Relaxed structures from a DFT study of amorphous Ti42Si8N50

They can include metastable forms and reference structures, such as a clean host or a free molecule. Learned potentials proposed many of the starting structures, and made any amorphous part.

A host's cell (N60Si10Ti50), relaxed in r2SCAN with forces of up to 0.15 eV/Å left:
120
Lattice="10.9199 -0.0631 -0.1661 -0.0587 11.1016 -0.22 -0.1709 -0.229 10.987" pbc="T T T"
Ti 4.488 0.034 -0.051
N 7.632 5.731 0.021
N 8.052 8.74 0.032
Ti 1.055 6.607 0.143
Ti 0.669 3.659 0.152
Ti 9.386 10.231 0.362
N 6.547 0.437 0.547
N 10.162 6.677 0.671
N 4.301 9.418 0.829
Ti 6.368 9.541 0.888
N 0.319 9.97 0.949
Ti 3.327 5.066 0.958
N 9.707 3.717 1.147
Ti 7.525 3.884 1.067
Ti 2.093 0.065 1.238
Ti 5.932 5.968 1.202
Ti 8.359 7.167 1.186
N 4.927 3.529 1.347
N 9.501 0.794 1.435
N 2.146 7.865 1.385
N 1.346 5.088 1.56
N 3.914 0.843 1.736
Ti 3.032 2.552 1.717
N 6.373 7.779 1.928
Ti 4.133 7.82 1.974
Ti 5.737 1.542 2.052
N 1.293 1.707 2.136
Si 9.387 2.341 2.114
Ti 10.46 5.289 2.214
Si 1.016 8.87 2.171
N 7.699 2.29 2.515
N 6.859 4.89 2.617
N 4.101 5.884 2.653
Ti 8.056 0.124 2.792
Ti 4.142 10.416 2.797
N 6.127 10.698 2.835
Ti 0.097 0.373 2.971
N 1.874 10.188 2.981
N 9.345 6.866 3.241
Ti 5.068 4.162 3.272
N 9.266 9.975 3.292
Ti 2.212 5.154 3.388
Si 10.131 8.46 3.534
N 3.079 3.379 3.561
N 10.087 2.066 3.676
Ti 6.338 8.812 3.683
N 4.313 8.597 3.753
N 5.642 2.341 4.041
Ti 7.766 5.811 4.015
Ti 1.222 2.604 4.133
Si 7.431 2.578 4.288
N 0.395 4.6 4.263
Ti 4.402 6.71 4.538
Si 2.106 10.66 4.645
N 6.455 7.059 4.651
N 3.778 0.19 4.862
N 2.293 6.34 4.896
Ti 5.819 0.543 4.98
N 0.738 0.512 5.13
Ti 10.509 6.313 5.091
Ti 9.466 0.682 5.212
Ti 9.809 3.499 5.195
Ti 4.076 2.737 5.449
N 4.807 4.64 5.569
N 6.35 9.786 5.61
Ti 4.262 9.392 5.672
N 2.176 2.841 5.933
Si 6.601 4.464 5.944
N 2.139 9.449 5.91
Ti 1.446 4.623 6.139
Ti -0.011 9.41 6.274
Ti 2.307 7.403 6.388
N 9.077 10.208 6.392
N 4.362 7.522 6.458
Ti 6.328 7.651 6.464
N 5.305 1.741 6.684
N 10.45 4.92 6.661
N 0.247 7.639 6.697
N 9.82 1.986 6.759
Ti 0.982 1.575 6.887
Si 7.419 10.252 6.924
Ti 7.752 2.374 7.081
Ti 8.528 5.434 7.257
Ti 4.452 5.698 7.254
N 6.52 5.825 7.375
N 2.279 5.78 7.575
N 4.436 10.219 7.633
N 2.69 1.053 7.819
N 0.466 10.606 7.848
Si 4.43 0.885 7.863
Ti 2.37 10.269 7.864
N 6.878 8.935 8.06
Ti 9.696 0.351 8.201
N 7.555 0.595 8.156
Ti 10.341 3.387 8.203
Ti 0.243 6.415 8.305
N 8.459 3.958 8.549
N 9.204 6.691 8.665
Si 5.27 9.22 8.862
N 4.51 4.622 8.96
Ti 2.394 4.612 9.179
N 4.407 7.737 9.211
Ti 8.384 8.371 9.192
Ti 6.627 4.725 9.319
N 9.401 10.004 9.439
N 4.717 1.289 9.52
N 0.201 1.942 9.543
N 0.317 4.852 9.748
N 0.938 7.853 9.65
Ti 0.463 9.671 9.747
Ti 2.033 1.453 9.758
Ti 6.641 1.113 9.89
Si 4.502 6.196 10.034
N 2.321 10.451 9.986
Ti 9.268 5.292 10.106
N 6.692 2.954 10.297
Ti 4.65 3.128 10.352
N 2.797 6.067 10.409
Ti 2.807 8.32 10.449
N 2.52 3.14 10.764

A host's cell (N60Si10Ti50), relaxed in r2SCAN with forces of up to 0.18 eV/Å left:
120
Lattice="10.8807 0.1885 0.086 0.1852 11.195 0.2842 0.0834 0.2838 10.9166" pbc="T T T"
N 0.955 0.745 0.113
N 8.476 1.493 0.157
Ti 6.735 4.555 0.261
Si 5.991 9.119 0.337
Ti 1.219 2.604 0.567
Ti 0.93 9.803 0.571
N 10.08 6.993 0.693
N 6.229 10.837 0.723
N 5.855 2.874 0.958
Ti 3.224 8.489 1.014
Ti 9.363 2.904 1.31
Si 4.863 6.538 1.302
Ti 0.945 6.873 1.538
N 8.304 4.568 1.566
N 3.117 6.519 1.571
N 3.875 0.519 1.692
N 2.996 3.338 1.734
N 5.361 8.159 1.678
N 10.109 10.315 1.761
Ti 9.182 8.27 1.967
Ti 8.467 11.311 2.011
N 0.176 3.039 2.275
N 2.015 9.389 2.283
N 5.323 5.394 2.427
Ti 6.874 2.969 2.597
N 7.558 9.578 2.6
Ti 3.211 4.913 2.766
Ti 5.906 10.956 2.806
N 8.55 1.875 2.852
Ti 3.974 2.011 2.901
Si 0.386 4.658 2.918
N 8.107 6.988 3.145
Si 8.37 5.298 3.161
N 10.84 7.634 3.17
Ti 0.27 9.587 3.287
Ti 3.247 10.487 3.284
Ti 6.446 8.155 3.377
N 0.269 0.398 3.722
N 5.737 1.532 3.694
Ti 10.185 2.277 3.927
N 7.147 4.426 4.054
N 9.806 4.869 4.104
N 1.681 5.057 4.125
Si 5.616 5.268 4.105
N 4.909 9.699 4.091
Si 8.315 9.837 4.234
N 3.01 0.898 4.251
Ti 7.65 1.062 4.49
N 4.328 4.11 4.457
Si 1.439 1.001 4.826
Ti 1.226 7.122 4.769
Ti 9.423 7.46 4.784
N 5.682 6.765 4.977
N 0.98 2.635 5.197
N 0.236 8.934 5.216
Ti 4.725 0.241 5.309
Ti 5.596 2.795 5.506
Ti 2.8 3.509 5.626
N 9.156 1.806 5.7
Ti 4.493 8.55 5.656
Ti 10.238 10.918 5.694
Ti 0.428 4.605 5.769
N 2.75 7.614 5.765
Ti 8.413 4.25 5.852
N 6.534 0.956 6.139
N 8.203 6.282 6.158
N 1.015 0.201 6.33
N 10.902 6.703 6.329
Ti 1.926 9.356 6.383
N 6.702 3.925 6.541
Si 6.621 6.902 6.476
N 4.05 2.03 6.648
Ti 7.4 10.075 6.579
N 6.157 8.56 6.803
Ti 10.677 2.222 6.893
N 3.778 9.97 6.939
Ti 10.238 8.548 7.105
N 2.168 4.529 7.172
Ti 2.86 0.494 7.351
Ti 8.217 0.99 7.449
N 10.078 4.06 7.418
N 9.325 10.345 7.424
Ti 1.817 6.67 7.651
Ti 9.564 5.975 7.766
Ti 5.618 1.265 7.946
N 1.088 8.634 8.04
N 6.156 6.319 8.056
Ti 5.304 9.697 8.298
Ti 3.49 3.218 8.375
Ti 6.609 4.251 8.399
Ti 0.276 10.588 8.378
N 9.987 1.442 8.59
N 9.006 7.821 8.564
N 6.973 10.749 8.562
N 7.211 2.276 8.697
N 3.445 7.144 8.687
Ti 0.819 4.151 8.841
N 0.339 5.969 9.117
Si 4.782 6.206 9.127
N 4.767 4.471 9.224
Ti 8.967 3.076 9.342
Ti 2.744 8.98 9.257
Ti 8.563 9.602 9.256
Si 1.878 0.473 9.543
N 8.196 5.058 9.467
Ti 7.459 6.999 9.526
N 4.687 1.893 9.696
Ti 10.996 8.088 9.847
N 2.328 3.484 9.927
N 10.253 9.996 10.167
N 4.593 9.468 10.283
Ti 10.058 0.739 10.45
Ti 6.615 1.778 10.57
N 10.558 3.789 10.58
N 7.43 8.678 10.569
Ti 9.701 5.584 10.729
N 5.61 6.45 10.68
N 1.727 8.304 10.832
Ti 4.157 3.364 10.875
Ti 4.337 11.466 10.985

A host's cell (N60Si10Ti50), relaxed in r2SCAN with forces of up to 0.18 eV/Å left:
120
Lattice="10.9432 -0.0056 -0.0318 -0.006 11.1117 -0.0104 -0.0335 -0.01 10.8363" pbc="T T T"
Si 5.818 1.312 0.022
N 9.67 8.278 -0.013
N 4.63 9.378 -0.005
Ti 2.154 6.073 0.064
N 5.368 2.944 0.201
N 6.647 7.549 0.198
N 1.869 8.298 0.441
N 0.069 2.849 0.566
Ti 4.725 4.662 0.642
N 7.42 10.163 0.734
Ti 10.657 4.88 0.792
N 2.7 1.329 0.907
Ti 2.637 10.114 1.075
Ti 1.992 3.389 1.24
N 0.657 10.56 1.225
Ti 8.245 8.349 1.349
Ti 0.102 8.65 1.324
N 3.97 6.526 1.352
N 5.376 0.868 1.685
N 8.263 2.053 1.807
N 1.537 5.367 1.842
Ti 5.647 9.934 1.926
Ti 6.113 6.682 2.077
Si 3.805 1.568 2.221
Ti 8.227 0.062 2.282
Ti 10.02 2.705 2.344
Ti 2.519 7.63 2.307
N 9.52 9.618 2.347
N 5.551 4.787 2.544
Ti 6.682 2.951 2.67
N 3.365 3.209 2.655
N 9.916 4.646 2.685
N 3.758 9.34 2.681
Ti 3.543 5.203 2.922
N 8.071 7.17 2.895
N 0.618 7.713 2.997
Ti 0.084 10.876 3.107
Ti 0.459 5.708 3.464
N 0.263 1.761 3.614
N 6.806 10.196 3.569
Si 2.761 10.413 3.747
N 3.413 0.899 3.788
Ti 9.818 8.109 3.819
Ti 8.582 5.549 3.912
N 7.42 3.999 4.079
N 2.887 6.754 4.146
N 6.403 1.715 4.221
Ti 4.355 8.191 4.277
Ti 7.017 8.251 4.345
N 8.965 0.361 4.382
Ti 1.901 2.658 4.534
Ti 5.87 5.196 4.612
Si 7.236 0.295 4.748
N 1.37 4.49 4.697
N 0.106 9.601 4.759
N 10.143 6.335 4.993
Ti 1.561 8.149 5.038
Ti 4.604 1.761 5.167
N 2.971 9.471 5.215
Ti 10.305 1.759 5.402
Si 9.655 10.268 5.427
N 7.278 6.342 5.52
N 3.572 3.277 5.635
Ti 7.351 2.856 5.654
Ti 2.936 5.439 5.672
N 5.703 8.762 5.789
N 8.664 8.903 5.755
N 9.41 3.395 5.941
Ti 10.842 4.735 6.071
N 1.074 1.957 6.279
Ti 8.864 6.968 6.423
N 7.114 0.496 6.506
N 4.146 0.71 6.628
N 2.089 7.147 6.641
N 4.762 5.377 6.668
Ti 4.326 9.929 6.658
N 9.985 0.147 6.796
Si 5.281 3.692 6.77
Ti 5.862 7.021 6.838
Ti 7.142 9.529 7.196
Ti 2.556 2.646 7.299
N 7.007 3.511 7.529
N 1.805 4.473 7.621
N 9.932 5.684 7.647
Si 3.304 7.789 7.725
Ti 5.677 1.182 7.908
Ti 8.907 3.975 7.926
Ti 8.354 0.939 8.148
Ti 0.245 1.188 8.068
Ti 10.04 9.664 8.051
Ti 0.992 6.287 8.178
N 4.512 3.099 8.263
N 7.225 7.516 8.272
N 2.996 9.507 8.312
N 5.589 10.055 8.321
N 0.083 8.077 8.396
N 9.844 2.465 8.661
Ti 3.653 4.957 8.738
N 8.286 10.123 8.833
N 1.824 1.814 9.046
N 2.959 6.889 9.173
Ti 6.354 3.628 9.423
Ti 9.679 6.742 9.42
Si 4.203 10.21 9.393
N 0.201 10.667 9.358
Ti 0.924 3.688 9.525
Ti 1.459 9.072 9.474
N 4.571 0.732 9.722
N 7.116 1.577 9.717
N 5.4 5.581 9.656
Si 6.94 6.449 9.674
Ti 6.706 9.297 9.914
Ti 3.449 2.342 9.954
N 0.385 5.718 9.994
N 2.829 4.208 10.46
Si 8.327 4.789 10.519
Ti 9.372 10.35 10.498
Ti 9.014 2.327 10.572
Ti 4.54 7.363 10.557
Ti 0.905 0.961 10.785

A host's cell (N60Si10Ti50), relaxed in r2SCAN with forces of up to 0.17 eV/Å left:
120
Lattice="11.0318 0.0463 0.2321 0.0464 11.0283 -0.0141 0.2326 -0.0146 11.0968" pbc="T T T"
N 0.045 0.963 0.045
Ti 2.098 1.409 0.287
N 4.408 1.512 0.518
N 0.829 9.067 0.463
Ti 2.801 9.518 0.567
Ti 6.615 1.541 0.978
Ti 6.181 5.227 1.028
N 2.189 6.4 1.238
N 8.563 2.073 1.299
Si 8.719 5.951 1.329
Ti 10.607 2.631 1.475
N 9.387 7.632 1.485
N 1.582 3.013 1.568
Ti 2.839 4.385 1.572
Si 5.802 8.325 1.574
Ti 0.283 10.731 1.755
N 2.323 0.099 1.887
N 4.157 8.921 1.873
N 9.229 10.384 1.902
N 5.405 6.618 2.104
Ti 0.792 7.924 2.165
Ti 4.254 0.66 2.408
Ti 3.507 7.128 2.422
Si 8.715 8.862 2.504
N 5.902 3.985 2.638
N 6.268 0.928 2.762
N 6.966 8.776 2.836
Ti 8.755 0.982 3.022
Ti 1.742 1.756 3.067
Si 9.68 4.874 3.127
N 10.733 1.394 3.318
N 0.557 9.463 3.254
N 3.266 5.105 3.43
Ti 2.682 9.575 3.44
N 3.736 2.076 3.592
Ti 5.245 5.31 3.806
Ti 5.647 2.6 4.032
N 2.606 7.718 3.997
N 4.357 10.396 4.007
Si 8.15 3.53 4.24
N 9.017 8.191 4.158
Si 7.27 7.915 4.33
Ti 6.26 10.705 4.319
Si 10.22 6.799 4.402
Ti 1.922 5.972 4.584
Ti 0.627 10.958 4.55
N 8.168 0.208 4.66
N 6.538 6.47 4.843
Ti 2.97 3.412 4.958
N 0.912 4.257 4.976
N 1.687 1.648 5.23
Ti 3.514 0.612 5.356
N 4.993 4.027 5.487
N 2.05 9.925 5.533
N 5.681 1.062 5.632
Ti 10.89 2.722 5.583
N 6.854 9.07 5.564
N 8.833 3.352 5.873
Ti 8.819 9.877 5.902
Ti 7.626 1.576 6.053
N 10.365 0.091 6.15
Ti 6.927 4.718 6.188
Ti 2.943 8.244 6.157
N 2.292 6.362 6.459
Ti 6.34 7.385 6.693
Si 9.833 6.833 6.759
Ti 1.103 4.572 6.909
Ti 4.016 5.279 6.907
Ti 4.898 2.48 6.968
N 8.165 6.418 7.02
Ti 0.655 9.785 7.01
N 2.913 3.586 7.106
N 10.02 8.562 7.086
N 4.599 8.476 7.199
N 3.605 0.833 7.374
Ti 1.882 1.808 7.371
Ti 6.249 9.879 7.362
N 8.046 10.85 7.526
N 6.892 2.766 7.629
N 10.997 2.833 7.572
N 5.783 5.67 7.69
Ti 8.973 3.258 7.834
Ti 9.805 0.688 7.932
N 10.846 5.933 7.851
N 1.94 8.709 8.054
N 0.717 0.333 8.232
Ti 1.583 6.841 8.297
N 6.845 8.383 8.715
Ti 8.871 8.951 8.678
Ti 3.709 9.599 8.696
N 5.454 10.834 8.931
Ti 7.165 1.003 8.961
Ti 6.378 4.143 9.029
Ti 7.72 6.415 8.959
Ti 2.983 3.966 9.13
N 8.463 4.59 9.24
Ti 4.985 6.977 9.212
Ti 3.976 1.179 9.306
N 4.737 3.045 9.275
N 3.195 6.059 9.253
N 9.113 1.834 9.49
N 2.18 2.255 9.483
N 9.263 7.274 9.636
Ti 11.232 2.317 9.69
Ti 10.312 5.416 9.779
N 9.989 9.862 9.913
Ti 0.876 10.418 9.967
N 2.843 10.8 10.146
N 0.727 6.608 10.168
N 4.361 8.602 10.172
Ti 6.204 9.514 10.214
N 6.144 5.939 10.268
Si 2.16 5.859 10.731
Ti 8.684 3.298 10.758
N 7.251 0.096 10.87
N 10.608 3.788 10.931
Ti 10.46 8.089 10.899
N 6.636 3.314 11.023
Ti 9.275 0.39 11.112
Si 4.874 3.129 11.096
